Relaxed structures: Cm AlGa3N4(010) [wurtzite (11-20)] on R3m BaTiO3(11-20)

2 cells of AlGa3N4(010) on 5 of BaTiO3(11-20), with [001] along [1-102]; the film is strained by +3.5% and −2.6% in the plane and −0.4% along its normal. The learned potential PET-MAD placed the film on the substrate, for up to three pairs of terminations. DFT then relaxed up to 6 Å on each side of the interface, with the rest of the substrate held and the rest of the film rigid, and the same atoms of each slab alone.

The strained slab of Cm AlGa3N4(010) [wurtzite (11-20)] alone (24 Al, 72 Ga and 96 N atoms), relaxed in r2SCAN+rVV10:
192
Lattice="0.0153 5.6645 0 -20.0078 0 0 0 0 30.72" pbc="T T F"
N -17.198 0.384 6.663
N -12.124 0.408 6.703
N -7.194 0.384 6.663
N -2.12 0.408 6.703
N -19.68 2.243 6.735
N -9.676 2.243 6.735
N -14.69 2.273 6.776
N -4.686 2.274 6.776
Ga -15.392 0.567 6.917
Al -10.368 0.591 6.942
Ga -5.388 0.567 6.917
Al -0.364 0.592 6.942
Ga -17.869 2.102 6.909
Ga -12.876 2.083 6.907
Ga -7.865 2.102 6.909
Ga -2.872 2.083 6.907
Al -15.263 3.244 8.249
Al -5.259 3.244 8.249
Ga -10.264 3.26 8.236
Ga -0.26 3.26 8.236
Ga -17.772 5.094 8.218
Ga -12.756 5.104 8.216
Ga -7.768 5.094 8.218
Ga -2.752 5.104 8.216
N -17.147 3.254 8.264
N -12.187 3.254 8.264
N -7.143 3.254 8.264
N -2.183 3.254 8.264
N -19.711 5.139 8.291
N -14.691 5.056 8.272
N -9.707 5.139 8.291
N -4.687 5.056 8.272
N -17.209 0.41 9.838
N -12.166 0.418 9.844
N -7.205 0.41 9.838
N -2.163 0.418 9.844
Ga -15.276 0.414 9.869
Al -10.278 0.413 9.876
Ga -5.272 0.414 9.869
Al -0.274 0.413 9.876
N -19.71 2.244 9.857
N -9.706 2.244 9.857
Ga -17.773 2.283 9.867
N -14.731 2.315 9.863
Ga -12.785 2.279 9.864
Ga -7.769 2.283 9.867
N -4.728 2.315 9.863
Ga -2.781 2.28 9.864
Al -15.269 3.24 11.426
Ga -10.268 3.242 11.422
Al -5.265 3.24 11.426
Ga -0.265 3.242 11.422
N -17.155 3.263 11.424
N -12.198 3.259 11.424
N -7.151 3.263 11.424
N -2.194 3.259 11.424
N -19.722 5.138 11.431
Ga -17.777 5.118 11.417
N -14.696 5.066 11.427
Ga -12.758 5.127 11.418
N -9.718 5.138 11.431
Ga -7.773 5.118 11.417
N -4.692 5.066 11.427
Ga -2.754 5.127 11.418
N -17.211 0.427 12.995
Ga -15.278 0.408 12.996
N -12.161 0.433 12.995
Al -10.274 0.404 12.996
N -7.207 0.427 12.995
Ga -5.274 0.408 12.996
N -2.157 0.433 12.995
Al -0.27 0.404 12.996
N -19.713 2.235 12.996
N -9.709 2.235 12.996
Ga -17.773 2.296 12.995
N -14.727 2.308 12.996
Ga -12.782 2.286 12.995
Ga -7.769 2.296 12.995
N -4.723 2.308 12.996
Ga -2.778 2.286 12.995
Al -15.268 3.237 14.571
Ga -10.268 3.241 14.571
Al -5.264 3.237 14.571
Ga -0.265 3.241 14.571
N -17.155 3.265 14.57
N -12.201 3.259 14.57
N -7.152 3.265 14.57
N -2.197 3.259 14.57
N -19.722 5.14 14.571
Ga -17.777 5.118 14.57
N -14.703 5.067 14.571
Ga -12.763 5.128 14.57
N -9.718 5.14 14.571
Ga -7.773 5.118 14.57
N -4.699 5.067 14.571
Ga -2.759 5.128 14.57
N -17.211 0.427 16.145
Ga -15.278 0.408 16.146
N -12.161 0.433 16.145
Al -10.274 0.404 16.146
N -7.207 0.427 16.145
Ga -5.274 0.408 16.146
N -2.157 0.433 16.145
Al -0.27 0.404 16.146
N -19.713 2.235 16.146
N -9.709 2.235 16.146
Ga -17.773 2.296 16.145
N -14.727 2.308 16.146
Ga -12.782 2.286 16.145
Ga -7.769 2.296 16.145
N -4.723 2.308 16.146
Ga -2.778 2.286 16.145
Al -15.268 3.237 17.721
Ga -10.268 3.241 17.721
Al -5.264 3.237 17.721
Ga -0.265 3.241 17.721
N -17.155 3.265 17.721
N -12.201 3.259 17.721
N -7.152 3.265 17.721
N -2.197 3.259 17.721
N -19.722 5.14 17.721
Ga -17.777 5.118 17.721
N -14.703 5.067 17.722
Ga -12.763 5.128 17.721
N -9.718 5.14 17.721
Ga -7.773 5.118 17.721
N -4.699 5.067 17.722
Ga -2.759 5.128 17.721
N -17.211 0.427 19.296
Ga -15.278 0.408 19.297
N -12.161 0.433 19.296
Al -10.274 0.404 19.296
N -7.207 0.427 19.296
Ga -5.274 0.408 19.297
N -2.157 0.433 19.296
Al -0.27 0.404 19.296
N -19.713 2.235 19.297
N -9.709 2.235 19.297
Ga -17.773 2.296 19.296
N -14.727 2.308 19.296
Ga -12.782 2.286 19.296
Ga -7.769 2.296 19.296
N -4.723 2.308 19.296
Ga -2.778 2.286 19.296
Al -15.272 3.243 20.844
Ga -10.268 3.248 20.846
Al -5.268 3.243 20.844
Ga -0.265 3.248 20.846
Ga -17.779 5.109 20.848
Ga -12.766 5.117 20.844
Ga -7.775 5.109 20.848
Ga -2.762 5.117 20.844
N -17.162 3.247 20.877
N -12.204 3.243 20.883
N -7.158 3.247 20.877
N -2.2 3.243 20.883
N -19.728 5.149 20.865
N -14.705 5.075 20.868
N -9.724 5.149 20.865
N -4.701 5.075 20.868
N -19.705 2.228 22.448
N -9.701 2.228 22.448
N -14.717 2.306 22.433
N -4.713 2.306 22.433
N -17.201 0.418 22.453
Ga -15.275 0.427 22.483
N -12.154 0.417 22.456
Al -10.27 0.417 22.467
N -7.197 0.418 22.453
Ga -5.271 0.427 22.483
N -2.15 0.417 22.456
Al -0.266 0.417 22.467
Ga -17.77 2.268 22.5
Ga -12.781 2.26 22.498
Ga -7.766 2.268 22.5
Ga -2.777 2.26 22.498
Al -15.366 3.425 23.77
Ga -10.383 3.416 23.788
Al -5.362 3.425 23.77
Ga -0.379 3.416 23.788
Ga -17.872 4.907 23.799
Ga -12.866 4.925 23.794
Ga -7.868 4.907 23.799
Ga -2.862 4.925 23.794
N -19.682 5.12 23.949
N -9.678 5.12 23.949
N -17.12 3.236 24.015
N -7.116 3.236 24.015
N -14.672 5.075 23.989
N -4.668 5.075 23.989
N -12.185 3.216 24.053
N -2.182 3.216 24.053
